Relaxed structures from a DFT study of the aqueous equilibrium HSO3⁻ ⇌ SO3²⁻ + H⁺; ligand, in any protonation state: sulfite

They can include metastable forms and fragments. Learned potentials proposed many of the starting structures.

A dissolved species (3 O and 1 S atoms, charge -2, singlet), relaxed in B3LYP-D4 in a continuum of water:
4
pbc="F F F"
O 0.08 -0.535 1.322
S 0.209 -0.348 -0.206
O 0.941 0.997 -0.401
O -1.23 -0.114 -0.714

A dissolved species with 12 outer waters (24 H, 15 O and 1 S atoms, charge -2, singlet), relaxed in B3LYP-D4 in a continuum of water:
40
pbc="F F F"
O 0.735 -1.564 -0.239
S 0.397 -0.68 -1.457
O 1.065 0.685 -1.154
O -1.119 -0.399 -1.339
O -1.977 1.953 -2.562
H -1.716 1.108 -2.129
H -1.112 2.358 -2.782
O -1.089 -3.713 2.714
H -2.037 -3.707 2.916
H -1.037 -3.839 1.73
O -0.765 -3.868 0.009
H -1.585 -3.545 -0.429
H -0.152 -3.1 -0.099
O 0.749 2.722 -2.929
H 1.104 2.451 -3.788
H 0.926 1.955 -2.326
O 0.038 2.315 0.76
H 0.436 1.741 0.054
H -0.8 1.839 0.965
O -2.85 -2.488 -1.252
H -2.231 -1.718 -1.349
H -3.049 -2.767 -2.158
O -2.056 0.491 1.098
H -1.788 0.174 0.201
H -1.503 -0.068 1.689
O 1.393 1.162 2.959
H 0.992 1.672 2.221
H 0.937 0.297 2.892
O 3.377 -1.689 0.584
H 3.636 -0.771 0.359
H 2.439 -1.721 0.287
O -0.114 -1.118 2.314
H 0.21 -1.254 1.386
H -0.45 -2.001 2.589
O 3.603 1.009 -0.251
H 4.172 1.149 -1.022
H 2.692 0.889 -0.625
O -0.474 4.781 -0.331
H -0.304 3.898 0.081
H -0.693 5.361 0.413

A dissolved species with 12 outer waters (24 H, 15 O and 1 S atoms, charge -2, singlet), relaxed in B3LYP-D4 in a continuum of water:
40
pbc="F F F"
O 1.222 -1.019 1.023
S 0.967 -1.264 -0.479
O 1.593 -0.049 -1.185
O -0.567 -1.095 -0.644
O -2.197 1.047 2.346
H -2.117 1.287 1.393
H -1.253 1.02 2.637
O -0.047 2.631 -3.689
H 0.467 1.811 -3.864
H -0.958 2.296 -3.521
O -1.289 -1.068 -3.323
H -1.078 -1.145 -2.36
H -0.447 -0.742 -3.705
O -0.04 -2.681 2.802
H 0.495 -2.18 2.138
H -0.952 -2.426 2.538
O 0.746 2.547 -0.963
H 0.511 2.708 -1.905
H 1.088 1.617 -0.969
O 1.437 -1.122 4.628
H 2.233 -1.154 4.051
H 0.807 -1.708 4.152
O 0.526 0.924 2.809
H 0.741 0.32 2.055
H 0.783 0.386 3.587
O 1.22 0.144 -3.832
H 2.002 -0.138 -4.328
H 1.444 0.028 -2.866
O -2.508 1.437 -3.031
H -2.349 1.502 -2.06
H -2.178 0.53 -3.236
O -2.296 -1.639 1.483
H -1.689 -1.51 0.716
H -2.357 -0.737 1.873
O -1.698 1.382 -0.358
H -0.905 1.957 -0.474
H -1.307 0.473 -0.444
O 3.417 -1.173 2.596
H 3.838 -2.039 2.494
H 2.694 -1.158 1.917

A dissolved species with 12 outer waters (24 H, 15 O and 1 S atoms, charge -2, singlet), relaxed in B3LYP-D4 in a continuum of water:
40
pbc="F F F"
O 1.753 -1.324 0.331
S 1.269 -0.882 -1.073
O 1.355 0.658 -1.042
O -0.241 -1.207 -1.086
O 1.603 -3.879 1.206
H 1.785 -3.829 2.156
H 1.718 -2.95 0.876
O -2.378 -0.032 0.198
H -1.577 -0.388 -0.258
H -2.312 -0.421 1.098
O 3.943 1.58 -0.587
H 3.023 1.31 -0.814
H 4.222 0.875 0.034
O -0.499 2.076 -2.508
H 0.216 1.607 -2.013
H -1.002 1.333 -2.908
O -1.779 -1.46 2.556
H -1.571 -2.194 1.932
H -0.92 -0.976 2.637
O -1.695 -0.374 -3.239
H -1.144 -0.753 -2.507
H -1.342 -0.768 -4.05
O 0.536 2.215 1.069
H 0.863 1.646 0.328
H -0.359 2.478 0.764
O -1.083 -3.299 0.55
H -0.808 -2.582 -0.07
H -0.226 -3.669 0.852
O -1.971 2.622 -0.226
H -2.2 1.685 0.004
H -1.489 2.526 -1.084
O 4.262 -0.663 1.136
H 4.869 -1.337 0.798
H 3.364 -0.949 0.827
O 0.654 -0.146 2.552
H 1.051 -0.617 1.776
H 0.52 0.761 2.194
O -4.241 4.109 -0.61
H -3.429 3.555 -0.488
H -4.738 3.663 -1.312
